Relaxed surfaces of Sr3Ti2O7 (I4/mmm)

Miller indices refer to the conventional cell with roughly a = 3.9 Å, c = 20.4 Å. A slab's termination, or an adsorbate's site, needn't be the most stable one. Unless it was free, the lattice is the bulk crystal's, which may come from another functional.

A (001) slab (14 O, 6 Sr and 4 Ti atoms), relaxed in r2SCAN+rVV10:
24
Lattice="3.8905 0 0 0 3.8905 0 0 0 33.4065" pbc="T T F"
O 0 0 7.712
Sr 1.945 1.945 7.914
Ti 0 0 9.628
O 1.945 0 9.667
O 0 1.945 9.667
O 0 0 11.629
Sr 1.945 1.945 11.645
Ti 0 0 13.605
O 1.945 0 13.578
O 0 1.945 13.578
Sr 1.945 1.945 15.375
O 0 0 15.562
O 1.945 1.945 17.845
Sr 0 0 18.032
O 1.945 0 19.828
O 0 1.945 19.828
Ti 1.945 1.945 19.801
Sr 0 0 21.762
O 1.945 1.945 21.777
O 1.945 0 23.739
O 0 1.945 23.739
Ti 1.945 1.945 23.779
Sr 0 0 25.492
O 1.945 1.945 25.694

A (001) slab (21 O, 9 Sr and 6 Ti atoms), relaxed in r2SCAN+rVV10 with the first 12 atoms held:
36
Lattice="3.8905 0 0 0 3.8905 0 0 0 43.5505" pbc="T T F"
O 1.945 1.945 17.844
Sr 0 0 18.034
O 1.945 0 19.826
O 0 1.945 19.826
Ti 1.945 1.945 19.796
Sr 0 0 21.775
O 1.945 1.945 21.775
O 1.945 0 23.725
O 0 1.945 23.725
Ti 1.945 1.945 23.755
Sr 0 0 25.517
O 1.945 1.945 25.707
O 0 0 7.712
Sr 1.945 1.945 7.914
Ti 0 0 9.628
O 1.945 0 9.667
O 0 1.945 9.667
O 0 0 11.629
Sr 1.945 1.945 11.645
Ti 0 0 13.605
O 1.945 0 13.578
O 0 1.945 13.578
Sr 1.945 1.945 15.375
O 0 0 15.562
O 0 0 27.989
Sr 1.945 1.945 28.176
Ti 0 0 29.945
O 1.945 0 29.972
O 0 1.945 29.972
O 0 0 31.921
Sr 1.945 1.945 31.906
Ti 0 0 33.923
O 1.945 0 33.883
O 0 1.945 33.883
Sr 1.945 1.945 35.636
O 0 0 35.838
